Relaxed structures: Pm-3m RbHgF3(110) on P63/mmc MoTe2(0001)

3 cells of RbHgF3(110) on 8 of MoTe2(0001), with [1-10] along [1-100]; the film is strained by +4.4% and −4.1% in the plane and +0.5% along its normal. The learned potential PET-MAD placed the film on the substrate, for up to three pairs of terminations. DFT then relaxed up to 6 Å on each side of the interface, with the rest of the substrate held and the rest of the film rigid, and the same atoms of each slab alone.

The interface (63 F, 21 Hg, 32 Mo, 21 Rb and 64 Te atoms), relaxed in r2SCAN+rVV10:
201
Lattice="0 6.1415 0 -14.1833 0 0 0 0 64" pbc="T T F"
Te -12.415 1.024 7.759
Te -8.869 1.024 7.759
Te -5.324 1.024 7.759
Te -1.778 1.024 7.759
Te -10.642 4.094 7.759
Te -7.097 4.094 7.759
Te -3.551 4.094 7.759
Te -0.005 4.094 7.759
Mo -10.644 2.048 9.549
Mo -7.099 2.048 9.549
Mo -3.553 2.048 9.549
Mo -0.007 2.048 9.549
Mo -12.417 5.119 9.549
Mo -8.871 5.119 9.549
Mo -5.326 5.119 9.549
Mo -1.78 5.119 9.549
Te -12.416 1.024 11.343
Te -8.87 1.024 11.343
Te -5.325 1.024 11.343
Te -1.779 1.024 11.343
Te -10.643 4.094 11.343
Te -7.098 4.094 11.343
Te -3.552 4.094 11.343
Te -0.006 4.094 11.343
Te -10.637 2.047 14.821
Te -7.092 2.047 14.821
Te -3.546 2.047 14.821
Te 0 2.047 14.821
Te -12.41 5.118 14.821
Te -8.865 5.118 14.821
Te -5.319 5.118 14.821
Te -1.773 5.118 14.821
Mo -12.41 1.024 16.616
Mo -8.865 1.024 16.616
Mo -5.319 1.024 16.616
Mo -1.773 1.024 16.616
Mo -10.637 4.094 16.616
Mo -7.092 4.094 16.616
Mo -3.546 4.094 16.616
Mo 0 4.094 16.616
Te -10.637 2.047 18.411
Te -7.092 2.047 18.411
Te -3.546 2.047 18.411
Te 0 2.047 18.411
Te -12.41 5.118 18.411
Te -8.865 5.118 18.411
Te -5.319 5.118 18.411
Te -1.773 5.118 18.411
Te -12.41 1.024 21.94
Te -8.865 1.024 21.94
Te -5.319 1.024 21.94
Te -1.773 1.024 21.94
Te -10.637 4.094 21.94
Te -7.092 4.094 21.94
Te -3.546 4.094 21.94
Te 0 4.094 21.94
Mo -10.637 2.047 23.736
Mo -7.092 2.047 23.736
Mo -3.546 2.047 23.736
Mo 0 2.047 23.736
Mo -12.41 5.118 23.736
Mo -8.865 5.118 23.736
Mo -5.319 5.118 23.736
Mo -1.773 5.118 23.736
Te -12.41 1.024 25.531
Te -8.865 1.024 25.531
Te -5.319 1.024 25.531
Te -1.773 1.024 25.531
Te -10.637 4.094 25.531
Te -7.092 4.094 25.531
Te -3.546 4.094 25.531
Te 0 4.094 25.531
Te -10.624 2.049 29.028
Te -7.081 2.034 29.034
Te -14.172 2.069 29.023
Te -3.537 2.051 29.027
Te -12.399 5.122 29.038
Te -8.852 5.096 29.032
Te -5.309 5.097 29.032
Te -1.762 5.124 29.039
Mo -12.405 1.041 30.814
Mo -8.856 0.999 30.817
Mo -5.304 1.001 30.816
Mo -1.757 1.044 30.814
Mo -14.172 4.104 30.837
Mo -10.627 4.091 30.836
Mo -7.08 4.078 30.84
Mo -3.535 4.093 30.836
Te -10.62 2.026 32.609
Te -7.08 2.002 32.603
Te -3.541 2.03 32.61
Te -14.171 2.054 32.626
Te -8.851 5.108 32.619
Te -5.31 5.111 32.619
Te -12.396 5.153 32.611
Te -1.765 5.155 32.61
F -11.823 3.508 35.007
F -2.232 3.487 34.993
F -7.026 3.742 35.078
Hg -7.029 1.707 35.845
Hg -11.751 1.63 35.933
Hg -2.303 1.623 35.935
F -9.347 1.498 36.145
F -4.712 1.5 36.157
Rb -14.12 4.547 36.232
F -14.116 1.481 36.342
Rb -9.374 4.54 36.295
Rb -4.68 4.539 36.288
F -11.731 5.924 37.01
F -2.323 5.917 37.002
F -7.027 6.051 37.145
F -11.68 2.93 37.909
F -7.035 2.922 37.893
F -2.373 2.934 37.904
Hg -11.751 4.824 39.063
Hg -7.027 4.818 39.054
Hg -2.303 4.824 39.063
F -14.12 4.914 39.123
Rb -9.342 1.759 39.247
Rb -4.718 1.761 39.245
F -9.4 4.925 39.181
F -4.654 4.923 39.176
Rb -14.116 1.789 39.257
F -11.754 0.186 40.699
F -7.026 0.186 40.699
F -2.299 0.186 40.699
F -11.754 3.257 40.699
F -7.026 3.257 40.699
F -2.299 3.257 40.699
F -14.118 1.721 42.309
Hg -11.754 1.721 42.309
F -9.39 1.721 42.309
Hg -7.026 1.721 42.309
F -4.663 1.721 42.309
Hg -2.299 1.721 42.309
Rb -14.118 4.792 42.309
Rb -9.39 4.792 42.309
Rb -4.663 4.792 42.309
F -11.754 0.186 43.919
F -7.026 0.186 43.919
F -2.299 0.186 43.919
F -11.754 3.257 43.919
F -7.026 3.257 43.919
F -2.299 3.257 43.919
Rb -14.118 1.721 45.53
Rb -9.39 1.721 45.53
Rb -4.663 1.721 45.53
F -14.118 4.792 45.53
Hg -11.754 4.792 45.53
F -9.39 4.792 45.53
Hg -7.026 4.792 45.53
F -4.663 4.792 45.53
Hg -2.299 4.792 45.53
F -11.754 0.186 47.14
F -7.026 0.186 47.14
F -2.299 0.186 47.14
F -11.754 3.257 47.14
F -7.026 3.257 47.14
F -2.299 3.257 47.14
F -14.118 1.721 48.75
Hg -11.754 1.721 48.75
F -9.39 1.721 48.75
Hg -7.026 1.721 48.75
F -4.663 1.721 48.75
Hg -2.299 1.721 48.75
Rb -14.118 4.792 48.75
Rb -9.39 4.792 48.75
Rb -4.663 4.792 48.75
F -11.754 0.186 50.36
F -7.026 0.186 50.36
F -2.299 0.186 50.36
F -11.754 3.257 50.36
F -7.026 3.257 50.36
F -2.299 3.257 50.36
Rb -14.126 1.79 51.788
Rb -9.398 1.79 51.788
Rb -4.67 1.79 51.788
F -14.121 4.935 51.904
F -9.393 4.935 51.904
F -4.665 4.935 51.904
Hg -11.755 4.838 52.014
Hg -7.027 4.838 52.014
Hg -2.3 4.838 52.014
F -11.766 2.944 53.146
F -7.038 2.944 53.146
F -2.311 2.944 53.146
F -11.752 5.797 54.155
F -7.024 5.797 54.155
F -2.296 5.797 54.155
F -14.116 1.386 54.692
F -9.388 1.386 54.692
F -4.66 1.386 54.692
Rb -14.12 4.395 54.938
Rb -9.392 4.395 54.938
Rb -4.664 4.395 54.938
Hg -11.755 1.55 55.096
Hg -7.028 1.55 55.096
Hg -2.3 1.55 55.096
F -11.758 3.306 56.169
F -7.03 3.306 56.169
F -2.303 3.306 56.169

The strained slab of Pm-3m RbHgF3(110) alone (63 F, 21 Hg and 21 Rb atoms), relaxed in r2SCAN+rVV10:
105
Lattice="0 6.1415 0 -14.1833 0 0 0 0 34.56" pbc="T T F"
F -11.756 3.307 6.657
F -7.028 3.307 6.657
F -2.301 3.307 6.657
Hg -11.756 1.566 7.746
Hg -7.029 1.566 7.747
Hg -2.301 1.566 7.746
Rb -14.119 4.401 7.877
Rb -9.392 4.401 7.877
Rb -4.664 4.401 7.877
F -14.12 1.43 8.157
F -9.393 1.43 8.157
F -4.666 1.429 8.157
F -11.755 5.804 8.664
F -7.028 5.804 8.664
F -2.3 5.804 8.664
F -11.762 2.969 9.666
F -7.034 2.97 9.667
F -2.306 2.97 9.666
Hg -11.756 4.864 10.801
Hg -7.028 4.864 10.801
Hg -2.301 4.864 10.801
F -14.12 4.957 10.888
F -9.392 4.957 10.888
F -4.665 4.957 10.888
Rb -14.123 1.825 11.03
Rb -9.395 1.825 11.03
Rb -4.668 1.825 11.03
F -11.755 0.209 12.449
F -7.027 0.209 12.449
F -2.299 0.209 12.449
F -11.755 3.28 12.449
F -7.027 3.28 12.449
F -2.299 3.28 12.449
F -14.119 1.745 14.059
Hg -11.755 1.745 14.059
F -9.391 1.745 14.059
Hg -7.027 1.745 14.059
F -4.663 1.745 14.059
Hg -2.299 1.745 14.059
Rb -14.119 4.815 14.059
Rb -9.391 4.815 14.059
Rb -4.663 4.815 14.059
F -11.755 0.209 15.67
F -7.027 0.209 15.67
F -2.299 0.209 15.67
F -11.755 3.28 15.67
F -7.027 3.28 15.67
F -2.299 3.28 15.67
Rb -14.119 1.745 17.28
Rb -9.391 1.745 17.28
Rb -4.663 1.745 17.28
F -14.119 4.815 17.28
Hg -11.755 4.815 17.28
F -9.391 4.815 17.28
Hg -7.027 4.815 17.28
F -4.663 4.815 17.28
Hg -2.299 4.815 17.28
F -11.755 0.209 18.89
F -7.027 0.209 18.89
F -2.299 0.209 18.89
F -11.755 3.28 18.89
F -7.027 3.28 18.89
F -2.299 3.28 18.89
F -14.119 1.745 20.5
Hg -11.755 1.745 20.5
F -9.391 1.745 20.5
Hg -7.027 1.745 20.5
F -4.663 1.745 20.5
Hg -2.299 1.745 20.5
Rb -14.119 4.815 20.5
Rb -9.391 4.815 20.5
Rb -4.663 4.815 20.5
F -11.755 0.209 22.111
F -7.027 0.209 22.111
F -2.299 0.209 22.111
F -11.755 3.28 22.111
F -7.027 3.28 22.111
F -2.299 3.28 22.111
Rb -14.126 1.813 23.539
Rb -9.398 1.813 23.539
Rb -4.671 1.813 23.539
F -14.121 4.959 23.654
F -9.393 4.959 23.654
F -4.666 4.959 23.654
Hg -11.755 4.862 23.764
Hg -7.028 4.862 23.764
Hg -2.3 4.862 23.764
F -11.767 2.967 24.896
F -7.039 2.967 24.896
F -2.311 2.967 24.896
F -11.752 5.821 25.905
F -7.024 5.821 25.905
F -2.296 5.821 25.905
F -14.116 1.41 26.443
F -9.389 1.41 26.443
F -4.661 1.41 26.443
Rb -14.12 4.418 26.688
Rb -9.392 4.418 26.688
Rb -4.665 4.418 26.688
Hg -11.756 1.574 26.847
Hg -7.028 1.574 26.847
Hg -2.3 1.574 26.847
F -11.758 3.329 27.92
F -7.031 3.329 27.92
F -2.303 3.329 27.92
